Relaxed surfaces of In2GeTe4 (I-4)

Miller indices refer to the conventional cell with roughly a = 6.5 Å, c = 12.7 Å. A slab's termination, or an adsorbate's site, needn't be the most stable one. Unless it was free, the lattice is the bulk crystal's, which may come from another functional.

A (101) slab (3 Ge, 6 In and 12 Te atoms), relaxed in r2SCAN with the first 9 atoms held:
21
Lattice="6.4974 0 0 -3.2487 7.0079 0 0 0 30.2222" pbc="T T F"
Te 4.941 3.155 11.538
Te 1.784 6.3 12.927
In 3.249 3.996 13.631
Te 1.557 1.797 14.133
In 0 6.747 15.07
Te -1.784 4.731 15.925
Ge 0 2.49 16.51
Te 4.941 0.143 17.295
Te 1.784 3.288 18.684
Te 5.516 1.772 7.177
Te 2.087 4.339 7.835
In 3.415 6.635 8.404
In 3.659 2.416 9.126
Te 2.056 0.297 10.331
Ge 0.412 5.056 10.737
In 3.229 0.975 19.458
Te -1.808 5.827 19.901
In 0.06 3.862 20.889
Te 4.945 1.595 21.63
Ge -3.009 6.59 22.351
Te 1.783 4.631 22.896

A (100) slab (4 Ge, 8 In and 16 Te atoms), relaxed in r2SCAN with the first 10 atoms held:
28
Lattice="6.4974 0 0 0 12.4188 0 0 0 27.6544" pbc="T T F"
In 0 0 12.203
In 3.249 3.105 12.203
Ge 0 6.209 12.203
Te 4.805 10.703 13.667
Te 1.784 7.925 13.76
Te 1.464 1.715 13.895
Te 4.941 4.494 13.987
Ge 3.249 0 15.452
In 3.249 6.209 15.452
In 0 9.314 15.452
Te 1.388 7.844 7.382
Te 4.671 11.17 7.546
Ge 3.003 0.248 8.944
In 6.447 9.634 8.966
In 2.843 6.86 9.441
Te 1.69 4.481 10.282
Te 4.907 1.583 10.492
Te 1.844 10.841 10.763
Te 4.843 8.089 10.887
Te 4.903 1.879 16.767
Te 1.405 4.631 16.891
Te 4.839 7.792 17.162
Te 1.558 10.69 17.372
In 0.405 0.651 18.214
In 3.299 3.424 18.689
Ge 0.246 6.458 18.71
Te 5.075 4.96 20.108
Te 1.86 1.635 20.272

A (101) slab (3 Ge, 6 In and 12 Te atoms), relaxed in r2SCAN with the first 11 atoms held:
21
Lattice="6.4974 0 0 -3.2487 7.0079 0 0 0 31.027" pbc="T T F"
In 0 6.747 11.488
Te -1.784 4.731 12.343
Ge 0 2.49 12.927
Te 4.941 0.143 13.713
Te 1.784 3.288 15.102
In 3.249 0.984 15.806
Te -1.692 5.793 16.308
In 0 3.735 17.245
Te 4.713 1.719 18.1
Ge 3.249 6.486 18.684
Te 1.692 4.139 19.47
Te 4.789 3.143 7.738
Ge 0.848 3.43 7.981
Te 1.445 5.857 9.16
In 3.495 4.046 9.984
Te 1.629 1.902 10.542
Te 1.796 0.258 20.79
In -0.072 4.859 21.626
In 6.002 0.577 22.361
Te 4.625 2.906 22.402
Te 1.663 5.493 23.697

A (112) slab (4 Ge, 8 In and 16 Te atoms), relaxed in r2SCAN with the first 14 atoms held:
28
Lattice="7.7243 0 0 0 9.1887 0 0 0 26.5695" pbc="T T F"
Te 0.976 2.232 10.863
Te 5.043 4.755 11.134
Te 0.784 6.957 11.122
Te 4.966 9.028 11.239
In 2.259 0 12.013
In 6.121 2.297 12.013
Ge 2.259 4.594 12.013
Te 5.967 6.826 14.557
Te 2.31 0.161 14.828
Te 5.776 2.362 14.815
Te 2.233 4.433 14.932
Ge 7.251 0 15.706
In 7.251 4.594 15.706
In 3.388 6.891 15.706
Te 7.674 4.611 7.24
Te 7.303 0.177 7.517
Te 3.69 7.069 7.493
Te 3.597 2.11 7.646
In 5.148 4.432 8.338
In 0.884 6.993 8.308
Ge 4.937 0.052 8.488
Te 3.651 2.524 18.269
Te 7.179 4.888 18.539
Te 3.438 6.867 18.516
Te 7.458 0.076 18.573
In 0.922 2.507 18.584
Ge 4.587 4.697 19.648
In 4.71 0.136 20.183

A (211) slab (4 Ge, 8 In and 16 Te atoms), relaxed in r2SCAN with the first 10 atoms held:
28
Lattice="7.7243 0 0 -0.4737 11.9946 0 0 0 25.33" pbc="T T F"
Te 6.466 3.33 11.108
Ge 7.251 10.235 11.414
Te 4.466 10.985 11.899
In 6.121 5.943 12.121
Te 3.542 7.03 12.501
In 4.992 1.652 12.829
Te 2.285 2.428 12.976
Te 1.001 10.153 13.937
Ge 2.259 5.063 14.243
Te 7.199 5.814 14.728
In 6.375 10.742 7.39
Te 4.775 1.134 7.729
Te 3.535 8.754 8.136
Ge 5.065 3.711 8.619
Te 2.467 4.137 9.088
In 3.124 11.207 9.377
Te 0.932 0.071 9.803
In 2.48 6.797 9.852
Te 7.404 7.695 10.236
In 1.276 0.782 15.073
Te 6.291 1.685 15.388
In 7.088 8.529 15.636
Te 4.474 9.674 15.612
Te 3.583 5.168 16.529
In 2.846 7.778 16.885
Ge 4.723 11.929 17.264
Te 2.706 0.813 17.423
Te 0.567 8.551 18.13
